Relaxed crystal structures

Bi4As2Te3 (P-3m1), relaxed in r2SCAN+D4:
{"group": "P-3m1", "cell": {"a": 4.304, "c": 17.597}, "sites": [["Bi", "2d", "1/3", "2/3", 0.1192], ["Bi", "2c", 0, 0, 0.313], ["Te", "1a", 0, 0, 0], ["Te", "2d", "1/3", "2/3", 0.4126], ["As", "2d", "1/3", "2/3", 0.7942]]}

Bi4As2Te3 (P-3m1), relaxed in r2SCAN+D4:
{"group": "P-3m1", "cell": {"a": 4.285, "c": 17.984}, "sites": [["Bi", "2d", "1/3", "2/3", 0.1161], ["Bi", "2c", 0, 0, 0.367], ["Te", "1a", 0, 0, 0], ["As", "2d", "1/3", "2/3", 0.4441], ["Te", "2d", "1/3", "2/3", 0.785]]}

Sb2As2Te3 (R-3m), relaxed in r2SCAN+D4:
{"group": "R-3m", "cell": {"a": 4.144, "c": 40.451}, "sites": [["Te", "3a", 0, 0, 0], ["Sb", "6c", 0, 0, 0.2826], ["Te", "6c", 0, 0, 0.4277], ["As", "6c", 0, 0, 0.1523]]}

Sb4As2Te3 (R-3m), relaxed in r2SCAN+D4:
{"group": "R-3m", "cell": {"a": 4.132, "c": 55.049}, "sites": [["Te", "3a", 0, 0, 0], ["Sb", "6c", 0, 0, 0.3706], ["Te", "6c", 0, 0, 0.264], ["As", "6c", 0, 0, 0.4535], ["Sb", "6c", 0, 0, 0.1448]]}

Sb4As2Te3 (R-3m), relaxed in r2SCAN+D4:
{"group": "R-3m", "cell": {"a": 4.115, "c": 56.321}, "sites": [["Te", "3a", 0, 0, 0], ["Sb", "6c", 0, 0, 0.2968], ["Te", "6c", 0, 0, 0.4013], ["As", "6c", 0, 0, 0.114], ["Sb", "6c", 0, 0, 0.1946]]}

Bi3AsTe3 (P21/m), relaxed in r2SCAN+D4:
{"group": "P2_1/m", "cell": {"a": 7.596, "b": 4.334, "c": 14.132, "beta": 99.83}, "sites": [["Bi", "2e", 0.2119, 0.25, 0.9881], ["As", "2e", 0.9632, 0.25, 0.1278], ["Te", "2e", 0.5407, 0.25, 0.8741], ["Bi", "2e", 0.682, 0.25, 0.2665], ["Bi", "2e", 0.8274, 0.25, 0.7312], ["Te", "2e", 0.3829, 0.25, 0.3903], ["Te", "2e", 0.1169, 0.25, 0.6057]]}

HfAsTe (Immm), relaxed in r2SCAN+rVV10:
{"group": "Immm", "cell": {"a": 3.726, "b": 13.263, "c": 5.597}, "sites": [["Hf", "4h", 0, 0.1238, 0.5], ["As", "4j", 0.5, 0, 0.276], ["Te", "4g", 0, 0.205, 0]]}

As2PoTe2 (R-3m), relaxed in r2SCAN+D4:
{"group": "R-3m", "cell": {"a": 4.092, "c": 30.214}, "sites": [["Po", "3a", 0, 0, 0], ["As", "6c", 0, 0, 0.3972], ["Te", "6c", 0, 0, 0.2174]]}

Sb4As2Te3 (P-3m1), relaxed in r2SCAN+D4:
{"group": "P-3m1", "cell": {"a": 4.189, "c": 17.154}, "sites": [["Sb", "2d", "1/3", "2/3", 0.1185], ["Sb", "2c", 0, 0, 0.3095], ["Te", "1a", 0, 0, 0], ["Te", "2d", "1/3", "2/3", 0.4108], ["As", "2d", "1/3", "2/3", 0.7943]]}
